Relaxed structures: R-3m GaGeTe(0001) on R3c Ag3AsSe3(11-20)

8 cells of GaGeTe(0001) on 2 of Ag3AsSe3(11-20), with [10-10] along [1-10-1]; the film is strained by +2.1% and −2.2% in the plane and +0.2% along its normal. The learned potential PET-MAD placed the film on the substrate, for up to three pairs of terminations. DFT then relaxed up to 6 Å on each side of the interface, with the rest of the substrate held and the rest of the film rigid, and the same atoms of each slab alone.

The interface (48 Ag, 16 As, 32 Ga, 32 Ge, 48 Se and 32 Te atoms), relaxed in r2SCAN+rVV10:
208
Lattice="7.1638 0 0 -0.1674 15.8674 0 0 0 57.6" pbc="T T F"
Se 2.589 0.184 6.655
Se 6.087 8.117 6.655
Se 4.014 4.01 7.228
Se 0.349 11.944 7.228
Ag 4.041 6.663 7.345
Ag 0.375 14.596 7.345
Ag 0.713 1.502 7.659
Ag 4.211 9.436 7.659
Se 1.609 6.748 8.584
Se 5.107 14.681 8.584
As 3.807 0.775 8.654
Ag 1.893 3.821 8.721
As 0.142 8.708 8.654
Ag 5.391 11.754 8.721
As 5.469 4.712 8.974
As 1.803 12.645 8.974
Se 6.845 2.76 9.548
Se 3.179 10.694 9.548
Ag 3.541 7.654 10.089
Ag -0.125 15.587 10.089
Se 2.557 0.07 10.671
Se 6.056 8.004 10.671
Se 3.93 4.34 10.82
Se 0.265 12.274 10.82
Ag 1.257 5.85 11.01
Ag 4.755 13.783 11.01
Ag 1.863 2.37 11.616
Ag 5.361 10.304 11.616
Ag 5.138 2.389 12.132
Ag 1.472 10.323 12.132
Se 6.269 0.176 12.722
Ag 5.187 5.526 12.652
Se 2.604 8.11 12.722
Ag 1.522 13.46 12.652
Se 0.558 4.274 12.909
Se 4.056 12.207 12.909
Ag 0.161 7.743 13.449
Ag 3.659 15.676 13.449
Se 3.593 2.936 14.45
Se -0.073 10.869 14.45
As 0.408 0.924 14.636
As 2.157 4.891 14.636
As 3.906 8.858 14.636
As 5.655 12.825 14.636
Se 5.342 6.902 14.824
Se 1.676 14.836 14.824
Ag 5.575 3.776 15.824
Ag 1.91 11.71 15.824
Se 5.973 0.307 16.364
Se 2.307 8.24 16.364
Ag 3.438 1.56 16.621
Se 0.855 4.143 16.551
Ag 6.936 9.493 16.621
Se 4.353 12.076 16.551
Ag 6.887 6.356 17.142
Ag 3.222 14.29 17.142
Ag 3.305 6.356 17.808
Ag 6.804 14.29 17.808
Ag 7.02 1.56 18.329
Ag 3.355 9.493 18.329
Se 4.437 4.143 18.399
Se 0.771 12.076 18.399
Se 2.391 0.307 18.586
Se 5.889 8.24 18.586
Ag 1.994 3.776 19.126
Ag 5.492 11.71 19.126
Se 1.76 6.902 20.126
Se 5.258 14.836 20.126
As 3.99 0.924 20.313
As 5.739 4.891 20.313
As 0.324 8.858 20.313
As 2.073 12.825 20.313
Se 0.011 2.936 20.5
Se 3.509 10.869 20.5
Ag 3.743 7.743 21.501
Ag 0.077 15.676 21.501
Se 4.14 4.274 22.041
Se 0.474 12.207 22.041
Se 2.688 0.176 22.228
Se 6.186 8.11 22.228
Ag 1.605 5.526 22.297
Ag 5.104 13.46 22.297
Ag 1.556 2.389 22.818
Ag 5.054 10.323 22.818
Ag 5.06 2.498 23.703
Ag 1.376 10.463 23.786
Ag 5.1 5.61 24.002
Ag 1.508 13.511 23.997
Se 6.183 0.183 24.105
Se 2.591 8.168 24.114
Se 0.592 4.264 24.227
Se 4.064 12.208 24.234
Ag 0.123 7.67 24.672
Ag 3.529 15.626 24.751
As 2.24 4.779 25.948
Se 3.507 2.709 25.984
As 3.905 8.902 26.034
Se 6.926 10.739 26.001
As 5.635 12.819 25.998
As 0.272 0.917 26.057
Se 5.35 6.895 26.239
Se 1.544 14.797 26.252
Ag 5.779 3.801 26.488
Ag 2.03 11.703 26.652
Ag 0.576 6.982 27.403
Ag 3.776 15.024 27.559
Se 0.778 4.338 27.775
Se 4.197 12.337 27.826
Se 6.207 0.247 28.001
Se 2.706 8.312 28.007
Ag 0.559 9.765 28.269
Ag 4.441 2.124 28.386
Te 0.134 13.026 30.938
Te 0.302 1.139 31.044
Te 3.838 3.07 30.995
Te 3.793 7.007 31.016
Te 0.136 9.084 31.017
Te 3.699 11.004 31.007
Te 3.69 14.989 30.973
Te 0.191 5.089 31.057
Ga 4.941 12.997 32.228
Ga 5.084 1.088 32.262
Ga 1.449 3.114 32.294
Ga 5.027 5.082 32.311
Ga 1.432 7.071 32.255
Ga 4.912 9.038 32.274
Ga 1.359 11.092 32.27
Ga 1.333 14.995 32.261
Ge 5.086 1.122 34.691
Ge 1.496 3.115 34.71
Ge 5.037 5.08 34.722
Ge 1.44 7.084 34.688
Ge 5.004 9.056 34.697
Ge 1.394 11.042 34.695
Ge 4.963 13.027 34.67
Ge 1.36 15.003 34.689
Ge 2.717 1.132 35.489
Ge 6.278 3.116 35.489
Ge 2.675 5.099 35.489
Ge 6.236 7.082 35.489
Ge 2.633 9.066 35.489
Ge 6.194 11.049 35.489
Ge 2.591 13.033 35.489
Ge 6.152 15.016 35.489
Ga 2.714 1.127 37.915
Ga 6.275 3.11 37.915
Ga 2.673 5.094 37.915
Ga 6.234 7.077 37.915
Ga 2.631 9.061 37.915
Ga 6.192 11.044 37.915
Ga 2.589 13.027 37.915
Ga 6.15 15.011 37.915
Te 0.355 1.132 39.175
Te 3.916 3.116 39.175
Te 0.313 5.099 39.175
Te 3.874 7.083 39.175
Te 0.271 9.066 39.175
Te 3.832 11.05 39.175
Te 0.229 13.033 39.175
Te 3.79 15.016 39.175
Te 2.662 1.113 42.756
Te 6.223 3.097 42.756
Te 2.62 5.08 42.756
Te 6.181 7.064 42.756
Te 2.578 9.047 42.756
Te 6.139 11.03 42.756
Te 2.536 13.014 42.756
Te 6.097 14.997 42.756
Ga 0.302 1.121 44.015
Ga 3.863 3.105 44.015
Ga 0.26 5.088 44.015
Ga 3.821 7.071 44.015
Ga 0.218 9.055 44.015
Ga 3.779 11.038 44.015
Ga 0.176 13.022 44.015
Ga 3.737 15.005 44.015
Ge 0.304 1.125 46.442
Ge 3.865 3.109 46.442
Ge 0.262 5.092 46.442
Ge 3.823 7.076 46.442
Ge 0.22 9.059 46.442
Ge 3.781 11.042 46.442
Ge 0.179 13.026 46.442
Ge 3.74 15.009 46.442
Ge 5.106 1.133 47.254
Ge 1.503 3.116 47.254
Ge 5.064 5.1 47.254
Ge 1.462 7.083 47.254
Ge 5.022 9.067 47.254
Ge 1.42 11.05 47.254
Ge 4.981 13.034 47.254
Ge 1.378 15.017 47.254
Ga 5.13 1.138 49.677
Ga 1.527 3.122 49.677
Ga 5.088 5.105 49.677
Ga 1.485 7.088 49.677
Ga 5.046 9.072 49.677
Ga 1.444 11.055 49.677
Ga 5.004 13.039 49.677
Ga 1.402 15.022 49.677
Te 2.771 1.145 50.933
Te 6.332 3.128 50.933
Te 2.729 5.112 50.933
Te 6.29 7.095 50.933
Te 2.687 9.079 50.933
Te 6.248 11.062 50.933
Te 2.645 13.045 50.933
Te 6.206 15.029 50.933

The strained slab of R-3m GaGeTe(0001) alone (32 Ga, 32 Ge and 32 Te atoms), relaxed in r2SCAN+rVV10:
96
Lattice="7.1638 0 0 -0.1674 15.8674 0 0 0 33.6" pbc="T T F"
Te 0.263 1.101 6.845
Te 3.823 3.086 6.847
Te 0.221 5.071 6.847
Te 3.782 7.057 6.847
Te 0.179 9.041 6.845
Te 3.74 11.024 6.844
Te 0.137 13.005 6.842
Te 3.699 14.986 6.844
Ga 5.064 1.109 8.103
Ga 1.46 3.094 8.103
Ga 5.021 5.079 8.103
Ga 1.418 7.065 8.103
Ga 4.98 9.049 8.103
Ga 1.378 11.031 8.102
Ga 4.94 13.013 8.102
Ga 1.337 14.994 8.102
Ge 5.094 1.122 10.528
Ge 1.491 3.105 10.528
Ge 5.052 5.089 10.528
Ge 1.449 7.072 10.528
Ge 5.01 9.056 10.528
Ge 1.407 11.039 10.528
Ge 4.968 13.022 10.528
Ge 1.365 15.006 10.528
Ge 2.724 1.129 11.324
Ge 6.285 3.113 11.324
Ge 2.683 5.096 11.324
Ge 6.244 7.08 11.324
Ge 2.641 9.063 11.324
Ge 6.202 11.047 11.324
Ge 2.599 13.03 11.324
Ge 6.16 15.014 11.324
Ga 2.722 1.124 13.75
Ga 6.283 3.108 13.75
Ga 2.68 5.091 13.75
Ga 6.241 7.075 13.75
Ga 2.638 9.058 13.75
Ga 6.199 11.041 13.75
Ga 2.596 13.025 13.75
Ga 6.157 15.008 13.75
Te 0.362 1.13 15.009
Te 3.923 3.113 15.009
Te 0.32 5.097 15.009
Te 3.881 7.08 15.009
Te 0.278 9.063 15.009
Te 3.839 11.047 15.009
Te 0.237 13.03 15.009
Te 3.797 15.014 15.009
Te 2.669 1.111 18.591
Te 6.23 3.094 18.591
Te 2.627 5.077 18.591
Te 6.188 7.061 18.591
Te 2.585 9.044 18.591
Te 6.146 11.028 18.591
Te 2.544 13.011 18.591
Te 6.104 14.995 18.591
Ga 0.309 1.119 19.85
Ga 3.87 3.102 19.85
Ga 0.267 5.085 19.85
Ga 3.828 7.069 19.85
Ga 0.226 9.052 19.85
Ga 3.787 11.036 19.85
Ga 0.184 13.019 19.85
Ga 3.745 15.003 19.85
Ge 0.312 1.123 22.276
Ge 3.873 3.106 22.276
Ge 0.27 5.09 22.276
Ge 3.831 7.073 22.276
Ge 0.228 9.056 22.276
Ge 3.789 11.04 22.276
Ge 0.186 13.023 22.276
Ge 3.747 15.007 22.276
Ge 5.114 1.13 23.088
Ge 1.511 3.114 23.088
Ge 5.072 5.097 23.088
Ge 1.469 7.081 23.088
Ge 5.03 9.064 23.088
Ge 1.427 11.047 23.088
Ge 4.988 13.031 23.088
Ge 1.385 15.014 23.088
Ga 5.138 1.136 25.512
Ga 1.535 3.119 25.512
Ga 5.096 5.103 25.512
Ga 1.493 7.086 25.512
Ga 5.054 9.069 25.512
Ga 1.451 11.053 25.512
Ga 5.012 13.036 25.512
Ga 1.409 15.02 25.512
Te 2.778 1.142 26.768
Te 6.339 3.126 26.768
Te 2.736 5.109 26.768
Te 6.297 7.093 26.768
Te 2.695 9.076 26.768
Te 6.256 11.059 26.768
Te 2.653 13.043 26.768
Te 6.214 15.026 26.768
